Relaxed surfaces of BiScB2O6 (R-3)

Miller indices refer to the conventional cell with roughly a = 4.9 Å, c = 16.3 Å. A slab's termination, or an adsorbate's site, needn't be the most stable one. Unless it was free, the lattice is the bulk crystal's, which may come from another functional.

A (10-14) slab (8 B, 4 Bi, 24 O and 4 Sc atoms), relaxed in r2SCAN:
40
Lattice="4.9493 0 0 0 7.8475 0 0 0 25.5601" pbc="T T F"
O 0.946 3.555 7.798
O 4.387 7.311 7.759
Bi 2.506 6.333 8.288
B 0.035 0.498 8.402
O 1.425 0.644 8.381
O 3.645 4.217 8.364
B 0.077 4.307 8.515
Sc 2.428 2.502 8.568
O 4.221 1.417 9.128
O 0.573 5.22 9.437
O 3.091 6.645 10.395
O 1.903 2.697 10.515
O 0.985 7.48 11.216
B 2.356 3.734 11.313
Sc 4.86 5.635 11.302
B 2.362 7.459 11.26
Bi 4.838 1.678 11.358
O 3.701 3.918 11.459
O 1.486 4.498 12.045
O 3.053 0.358 12.172
O 4.371 5.973 13.388
O 0.989 1.833 13.516
O 3.723 2.412 14.101
B 0.118 2.596 14.247
Bi 2.586 4.653 14.203
Sc 2.564 0.696 14.258
B 0.113 6.719 14.3
O 1.49 6.698 14.344
O 0.571 3.634 15.045
O 4.333 7.533 15.165
O 1.902 1.111 16.123
O 3.203 4.914 16.432
B 2.397 2.024 17.045
Sc 0.046 3.829 16.992
O 3.779 2.114 17.197
O 1.049 5.686 17.179
B 2.44 5.833 17.158
Bi 4.918 7.845 17.273
O 1.529 2.775 17.762
O 3.037 6.867 17.801

A (10-17) slab (24 B, 12 Bi, 72 O and 12 Sc atoms), relaxed in r2SCAN:
120
Lattice="9.8985 0 0 -2.4746 11.3554 0 0 0 27.0798" pbc="T T F"
O 6.014 8.424 7.55
O 1.021 8.602 7.742
O -1.336 9.047 7.761
Bi -2.154 11.072 7.764
B 0.017 9.419 7.99
B 5.183 9.334 8.108
O 3.858 9.211 8.23
O 0.052 10.736 8.435
O 4.401 4.506 8.571
O -0.495 4.52 8.655
Sc 7.38 7.551 8.664
Sc 2.549 7.772 8.653
O 5.831 10.516 8.67
O 1.462 5.892 8.929
B 0.081 5.706 8.986
B 4.98 5.658 8.99
O 6.374 5.788 8.962
Bi 2.521 3.845 9.411
Bi 7.456 3.761 9.443
O -0.717 6.757 9.448
O 0.782 0.947 9.502
O 4.23 6.703 9.483
O 5.823 0.99 9.609
O 8.526 1.781 10.046
O 3.616 1.839 10.052
B -0.017 1.893 10.144
B 5.005 1.924 10.13
Sc 7.342 0.05 10.426
Sc 2.55 0.101 10.445
O 1.998 8.35 10.517
O 6.87 8.369 10.456
O 0.6 2.901 10.8
O 5.544 3.03 10.774
B 7.416 9.555 10.943
O -1.131 9.726 10.855
B 2.49 9.555 10.988
O 3.839 9.719 11.112
O 3.15 4.611 11.395
O 8.108 4.594 11.393
O 1.619 10.518 11.406
Bi -0.048 7.622 11.522
O 6.598 10.5 11.51
Bi 4.877 7.596 11.558
O 1.019 5.563 11.948
O 5.985 5.547 12.004
B 2.39 5.602 12.019
B 7.356 5.59 12.026
O 1.923 0.81 12.339
O 6.855 0.825 12.386
Sc -0.031 3.792 12.518
Sc 4.905 3.797 12.531
O 3.033 6.598 12.703
O 8.014 6.609 12.666
B 2.443 1.925 12.948
B 7.382 1.961 12.941
O 3.808 2.066 13.135
O 8.748 2.106 13.058
O 1.611 2.906 13.459
O 6.559 2.939 13.466
Bi 7.388 11.321 13.516
O 0.864 8.389 13.621
O 5.814 8.355 13.614
Bi 2.511 11.329 13.564
O -1.334 9.228 13.945
O 3.625 9.189 14.021
B 4.991 9.334 14.139
B 0.032 9.37 14.132
O -0.559 4.697 14.377
O 4.36 4.686 14.414
Sc 7.469 7.498 14.549
Sc 2.505 7.503 14.562
O 0.552 10.484 14.741
O 5.518 10.469 14.694
B 0.084 5.693 15.061
O 1.456 5.732 15.131
B 5.017 5.704 15.054
O 6.388 5.747 15.076
Bi 7.496 3.699 15.522
O 5.775 0.795 15.569
Bi 2.523 3.673 15.558
O 0.856 0.776 15.674
O -0.675 6.684 15.685
O 4.265 6.7 15.687
O 8.534 1.575 15.968
B -0.015 1.74 16.092
B 4.957 1.739 16.137
O 3.606 1.569 16.225
O 6.829 8.265 16.306
O 1.874 8.394 16.28
O 0.477 2.944 16.562
O 5.503 2.925 16.624
Sc -0.075 11.194 16.635
Sc 5.031 11.245 16.654
B 2.491 9.401 16.936
B 7.369 9.37 16.95
O -1.142 9.455 17.028
O 3.847 9.513 17.034
O 6.551 10.305 17.47
O 3.191 4.537 17.632
O 8.143 4.592 17.597
Bi 4.917 7.533 17.637
O 1.692 10.347 17.577
Bi -0.047 7.45 17.669
O 6 5.507 18.118
B 2.394 5.589 18.093
B 7.393 5.637 18.09
O 1.012 5.403 18.151
O 6.542 0.779 18.41
Sc -0.075 3.523 18.427
Sc 4.993 3.744 18.416
O 2.97 6.775 18.425
O 7.972 6.789 18.509
O 2.423 0.559 18.645
O 8.515 2.083 18.85
B 7.191 1.961 18.972
B 2.458 1.876 19.09
Bi 4.629 0.223 19.316
O 3.811 2.247 19.319
O 1.454 2.692 19.338
O 6.36 2.871 19.53

A (01-12) slab (6 B, 3 Bi, 18 O and 3 Sc atoms), relaxed in r2SCAN:
30
Lattice="4.9493 0 0 0 6.09 0 0 0 28.3979" pbc="T T F"
O 0.968 5.321 9.047
B 4.608 5.262 9.312
O 3.761 0.284 9.476
O 3.942 4.072 9.625
Bi 4.914 2.119 10.379
Sc 2.353 5.179 10.448
O 1.834 3.245 11.243
O 0.868 0.225 11.587
O 3.583 5.621 12.195
O 3.866 2.537 12.315
B 2.469 2.68 12.324
B 4.94 5.634 12.393
O 1.752 2.232 13.397
O 0.52 4.955 13.479
Bi 2.475 0.057 14.199
Sc 0 3.102 14.199
O 4.429 1.248 14.919
O 3.198 3.972 15.001
B 0.009 0.57 16.005
B 2.48 3.524 16.074
O 1.084 3.666 16.083
O 1.366 0.582 16.203
O 4.082 5.978 16.81
O 3.115 2.958 17.155
Sc 2.596 1.024 17.95
Bi 0.035 4.085 18.019
O 1.007 2.132 18.773
O 1.189 5.919 18.922
B 0.342 0.941 19.086
O 3.981 0.882 19.351

A (11-20) slab (10 B, 5 Bi, 30 O and 5 Sc atoms), relaxed in r2SCAN:
50
Lattice="6.09 0 0 2.0678 7.5702 0 0 0 27.0094" pbc="T T F"
O 5.786 2.555 7.81
O 1.517 1.007 7.923
O 5.686 5.66 8.037
B 0.604 1.813 8.522
Bi 4.33 3.858 8.501
Sc 3.012 0.059 8.739
B 6.861 5.715 8.801
O 1.484 4.664 9.249
O 7.104 7.035 9.186
O 3.62 1.874 9.646
O 0.578 1.91 9.937
O 4.072 6.612 10.169
O 5.049 4.443 10.508
B 3.466 1.907 11.009
Sc 1.015 3.694 10.982
B 4.557 5.644 11.021
Bi 6.041 0.035 11.106
O 2.856 2.972 11.619
O 3.935 0.857 11.773
O 1.478 5.394 12.072
O 4.536 5.841 12.369
O 6.127 2.872 12.702
O 1.229 0.856 13.083
B 7.518 5.58 13.432
Sc 3.045 0 13.505
Bi 4.079 3.785 13.505
B 0.64 1.99 13.577
O 6.929 6.715 13.926
O 2.03 4.698 14.308
O 3.622 1.729 14.64
O 6.68 2.176 14.937
O 4.223 6.713 15.236
O 5.302 4.598 15.39
Bi 2.116 7.535 15.904
B 3.601 1.926 15.989
Sc 7.143 3.876 16.027
B 4.692 5.664 16.001
O 3.108 3.128 16.501
O 4.086 0.958 16.841
O 7.58 5.66 17.072
O 4.538 5.696 17.364
O 1.054 0.535 17.823
O 6.674 2.906 17.76
B 1.297 1.855 18.208
Sc 5.146 7.512 18.27
Bi 3.827 3.713 18.508
B 7.553 5.757 18.487
O 2.471 1.911 18.972
O 6.641 6.563 19.086
O 2.372 5.015 19.2
